Relaxed structures: P42/mnm TiO2(101) on P-3m1 Mg3Sb2(10-11)

3 cells of TiO2(101) on 2 of Mg3Sb2(10-11), with [010] along [1-210]; the film is strained by +0.3% and −0.6% in the plane and +0.5% along its normal. The learned potential PET-MAD placed the film on the substrate, for up to three pairs of terminations. DFT then relaxed up to 6 Å on each side of the interface, with the rest of the substrate held and the rest of the film rigid, and the same atoms of each slab alone.

The interface (42 Mg, 96 O, 28 Sb and 48 Ti atoms), relaxed in r2SCAN+rVV10:
214
Lattice="4.5591 0 0 0 16.4286 0 0 0 57.6" pbc="T T F"
Mg 4.556 1.534 7.167
Mg 2.276 9.749 7.167
Sb 2.276 3.074 7.536
Sb 4.556 11.288 7.536
Mg 4.558 5.121 8.222
Sb 2.277 7.112 8.178
Mg 2.279 13.335 8.222
Sb 4.556 15.327 8.178
Mg 2.276 0.375 9.017
Mg 4.555 8.589 9.017
Mg 2.282 3.335 10.368
Mg 0.002 11.549 10.368
Sb 4.558 4.881 11.094
Sb 2.278 13.095 11.094
Mg 2.284 6.996 11.301
Mg 0.004 15.21 11.301
Sb 2.28 0.794 11.8
Sb 0 9.008 11.8
Mg 0 2.308 12.471
Mg 2.28 10.523 12.471
Mg 0 5.255 13.857
Mg 2.28 13.469 13.857
Sb 2.28 6.769 14.528
Sb 0 14.983 14.528
Mg 2.28 0.623 14.895
Mg 0 8.838 14.895
Sb 0 2.692 15.262
Sb 2.28 10.906 15.262
Mg 2.28 4.206 15.933
Mg 0 12.42 15.933
Mg 2.28 7.153 17.319
Mg 0 15.367 17.319
Sb 2.28 0.453 17.99
Sb 0 8.667 17.99
Mg 0 2.521 18.357
Mg 2.28 10.735 18.357
Sb 2.28 4.589 18.724
Sb 0 12.804 18.724
Mg 0 6.104 19.395
Mg 2.28 14.318 19.395
Mg 2.28 0.836 20.782
Mg 0 9.05 20.782
Sb 0 2.35 21.452
Sb 2.28 10.565 21.452
Mg 2.28 4.419 21.819
Mg 0 12.633 21.819
Sb 0 6.487 22.186
Sb 2.28 14.701 22.186
Mg 2.28 8.002 22.857
Mg 0 16.216 22.857
Mg 0 2.734 24.244
Mg 2.28 10.948 24.244
Sb 2.304 4.236 24.909
Sb 4.534 12.452 24.911
Mg 0.009 6.355 25.311
Mg 2.265 14.57 25.316
Sb 0.079 0.201 25.634
Sb 2.195 8.416 25.634
Mg 2.38 1.676 26.436
Mg 4.454 9.891 26.436
Mg 2.715 4.768 27.682
Mg 4.114 12.985 27.683
Sb 0.403 6.253 28.233
Sb 1.868 14.467 28.243
Sb 3.1 2.25 29.185
Sb 3.71 10.466 29.181
Mg 0.962 0.385 29.446
Mg 1.285 8.602 29.45
Mg 0.63 3.997 30.007
Mg 1.623 12.211 30.011
O 1.266 5.319 31.442
O 1.125 8.16 31.395
O 0.977 13.532 31.443
O 1.118 16.376 31.393
O 0.86 2.752 31.594
O 1.386 10.966 31.595
Ti 0.04 1.333 32.327
Ti 0.221 6.786 32.299
Ti 2.203 9.546 32.33
Ti 2.022 15.002 32.296
Ti 2.204 4.048 32.417
Ti 0.038 12.262 32.416
O 3.657 5.128 32.946
O 3.144 13.341 32.945
O 3.114 2.364 33.009
O 3.297 7.84 32.954
O 3.689 10.578 33.009
O 3.503 16.056 32.953
O 0.983 6.592 33.926
O 1.26 14.807 33.925
O 0.857 1.125 33.959
O 1.362 3.895 34.03
O 1.385 9.34 33.962
O 0.88 12.109 34.03
Ti 2.368 7.783 34.718
Ti 4.434 15.997 34.716
Ti 2.28 2.298 34.759
Ti 4.494 5.046 34.758
Ti 4.52 10.514 34.76
Ti 2.306 13.262 34.756
O 3.154 0.775 35.487
O 3.631 3.516 35.479
O 3.208 6.256 35.484
O 3.647 8.99 35.488
O 3.17 11.731 35.478
O 3.593 14.471 35.483
O 1.347 2.271 36.448
O 0.887 5.017 36.44
O 1.376 7.747 36.409
O 0.894 10.485 36.449
O 1.354 13.232 36.439
O 0.866 15.961 36.408
Ti 2.262 0.729 37.231
Ti 4.54 3.467 37.231
Ti 2.262 6.205 37.231
Ti 4.54 8.943 37.231
Ti 2.262 11.681 37.231
Ti 4.54 14.419 37.231
O 3.63 1.923 38.001
O 3.17 4.661 38
O 3.63 7.4 38.001
O 3.17 10.137 38
O 3.63 12.876 38.001
O 3.17 15.614 38
O 1.352 0.663 38.96
O 0.89 3.401 38.959
O 1.352 6.139 38.96
O 0.89 8.878 38.959
O 1.352 11.616 38.96
O 0.89 14.354 38.959
Ti 4.54 1.859 39.728
Ti 2.262 4.597 39.728
Ti 4.54 7.335 39.728
Ti 2.262 10.074 39.728
Ti 4.54 12.811 39.728
Ti 2.262 15.55 39.728
O 3.63 0.316 40.498
O 3.17 3.053 40.497
O 3.63 5.792 40.498
O 3.17 8.53 40.497
O 3.63 11.268 40.498
O 3.17 14.006 40.497
O 0.89 1.794 41.456
O 1.352 4.532 41.457
O 0.89 7.27 41.456
O 1.352 10.008 41.457
O 0.89 12.746 41.456
O 1.352 15.484 41.457
Ti 4.54 0.251 42.226
Ti 2.262 2.99 42.225
Ti 4.54 5.727 42.226
Ti 2.262 8.466 42.225
Ti 4.54 11.203 42.226
Ti 2.262 13.942 42.225
O 3.17 1.446 42.995
O 3.63 4.184 42.996
O 3.17 6.922 42.995
O 3.63 9.66 42.996
O 3.17 12.398 42.995
O 3.63 15.136 42.996
O 0.89 0.186 43.953
O 1.352 2.924 43.954
O 0.89 5.662 43.953
O 1.352 8.4 43.954
O 0.89 11.138 43.953
O 1.352 13.876 43.954
Ti 2.262 1.382 44.723
Ti 4.54 4.12 44.723
Ti 2.262 6.858 44.723
Ti 4.54 9.596 44.723
Ti 2.262 12.334 44.723
Ti 4.54 15.072 44.723
O 3.641 2.607 45.498
O 3.159 5.346 45.499
O 3.641 8.083 45.498
O 3.159 10.822 45.499
O 3.641 13.559 45.498
O 3.159 16.298 45.499
O 1.336 1.358 46.453
O 0.904 4.097 46.453
O 1.336 6.835 46.453
O 0.904 9.573 46.453
O 1.336 12.311 46.453
O 0.904 15.049 46.453
Ti 0.088 2.589 47.254
Ti 2.155 5.327 47.252
Ti 0.088 8.065 47.254
Ti 2.155 10.803 47.252
Ti 0.088 13.541 47.254
Ti 2.155 16.279 47.252
O 3.606 1.014 47.942
O 3.193 3.753 47.941
O 3.606 6.49 47.942
O 3.193 9.23 47.941
O 3.606 11.967 47.942
O 3.193 14.706 47.941
O 0.888 2.508 48.961
O 1.352 5.244 48.962
O 0.888 7.984 48.961
O 1.352 10.72 48.962
O 0.888 13.46 48.961
O 1.352 16.197 48.962
Ti 4.309 0.886 49.611
Ti 2.49 3.624 49.61
Ti 4.309 6.362 49.611
Ti 2.49 9.101 49.61
Ti 4.309 11.838 49.611
Ti 2.49 14.577 49.61
O 3.227 2.171 50.422
O 3.574 4.908 50.422
O 3.227 7.647 50.422
O 3.574 10.384 50.422
O 3.227 13.123 50.422
O 3.574 15.86 50.422

The strained slab of P42/mnm TiO2(101) alone (96 O and 48 Ti atoms), relaxed in r2SCAN+rVV10:
144
Lattice="4.5591 0 0 0 16.4286 0 0 0 32" pbc="T T F"
O 0.959 2.693 6.562
O 1.277 5.431 6.561
O 0.959 8.169 6.562
O 1.278 10.908 6.561
O 0.959 13.645 6.561
O 1.277 16.384 6.561
Ti 0.196 1.259 7.358
Ti 2.04 3.998 7.357
Ti 0.196 6.735 7.358
Ti 2.04 9.473 7.357
Ti 0.196 12.211 7.357
Ti 2.04 14.95 7.357
O 3.169 2.34 8.025
O 3.627 5.078 8.025
O 3.168 7.816 8.025
O 3.627 10.554 8.024
O 3.168 13.292 8.025
O 3.626 16.031 8.025
O 0.904 1.118 9.034
O 1.332 3.855 9.034
O 0.904 6.594 9.034
O 1.332 9.332 9.034
O 0.904 12.069 9.034
O 1.332 14.808 9.034
Ti 2.352 2.275 9.728
Ti 4.443 5.013 9.729
Ti 2.352 7.752 9.729
Ti 4.443 10.489 9.729
Ti 2.353 13.228 9.728
Ti 4.443 15.965 9.729
O 3.177 0.764 10.528
O 3.619 3.502 10.527
O 3.176 6.24 10.527
O 3.619 8.978 10.528
O 3.177 11.716 10.527
O 3.619 14.454 10.528
O 1.359 2.26 11.475
O 0.877 4.999 11.475
O 1.359 7.736 11.475
O 0.877 10.475 11.475
O 1.359 13.212 11.475
O 0.877 15.951 11.475
Ti 2.26 0.735 12.253
Ti 4.538 3.473 12.253
Ti 2.26 6.211 12.253
Ti 4.538 8.949 12.253
Ti 2.26 11.687 12.253
Ti 4.538 14.425 12.253
O 3.627 1.929 13.023
O 3.167 4.667 13.022
O 3.627 7.406 13.023
O 3.167 10.143 13.022
O 3.627 12.882 13.023
O 3.167 15.62 13.022
O 1.35 0.669 13.982
O 0.887 3.407 13.981
O 1.35 6.145 13.982
O 0.887 8.884 13.981
O 1.35 11.622 13.982
O 0.887 14.36 13.981
Ti 2.26 4.603 14.75
Ti 2.26 10.08 14.75
Ti 2.26 15.556 14.75
Ti 4.538 1.865 14.75
Ti 4.538 7.341 14.75
Ti 4.538 12.817 14.75
O 3.627 0.322 15.52
O 3.167 3.059 15.519
O 3.627 5.798 15.52
O 3.167 8.536 15.519
O 3.627 11.274 15.52
O 3.167 14.012 15.519
O 0.887 1.8 16.478
O 1.35 4.538 16.479
O 0.887 7.276 16.478
O 1.35 10.014 16.479
O 0.887 12.752 16.478
O 1.35 15.49 16.479
Ti 4.538 0.257 17.248
Ti 2.26 2.996 17.247
Ti 4.538 5.733 17.248
Ti 2.26 8.472 17.247
Ti 4.538 11.21 17.248
Ti 2.26 13.948 17.247
O 3.167 1.452 18.017
O 3.627 4.19 18.017
O 3.167 6.928 18.017
O 3.627 9.666 18.017
O 3.167 12.404 18.017
O 3.627 15.143 18.017
O 0.887 0.192 18.975
O 1.35 2.93 18.976
O 0.887 5.668 18.975
O 1.35 8.406 18.976
O 0.887 11.144 18.975
O 1.35 13.882 18.976
Ti 2.26 1.388 19.744
Ti 4.538 4.126 19.745
Ti 2.26 6.864 19.744
Ti 4.538 9.602 19.745
Ti 2.26 12.34 19.744
Ti 4.538 15.078 19.745
O 3.639 2.613 20.52
O 3.156 5.352 20.521
O 3.639 8.089 20.52
O 3.156 10.828 20.521
O 3.639 13.565 20.52
O 3.156 16.304 20.521
O 1.333 1.364 21.475
O 0.902 4.103 21.474
O 1.333 6.841 21.475
O 0.902 9.579 21.474
O 1.333 12.317 21.475
O 0.902 15.055 21.474
Ti 0.086 2.595 22.275
Ti 2.152 5.333 22.274
Ti 0.086 8.071 22.275
Ti 2.152 10.809 22.274
Ti 0.086 13.547 22.275
Ti 2.152 16.285 22.274
O 3.603 1.02 22.964
O 3.191 3.759 22.963
O 3.603 6.496 22.964
O 3.191 9.236 22.963
O 3.603 11.973 22.964
O 3.191 14.712 22.963
O 0.886 2.514 23.983
O 1.35 5.25 23.984
O 0.886 7.99 23.983
O 1.35 10.726 23.984
O 0.886 13.466 23.983
O 1.35 16.203 23.984
Ti 4.306 0.892 24.633
Ti 2.488 3.631 24.632
Ti 4.306 6.368 24.633
Ti 2.488 9.107 24.632
Ti 4.306 11.844 24.633
Ti 2.488 14.583 24.632
O 3.224 2.177 25.444
O 3.571 4.914 25.444
O 3.224 7.653 25.444
O 3.571 10.39 25.444
O 3.224 13.129 25.444
O 3.571 15.866 25.444
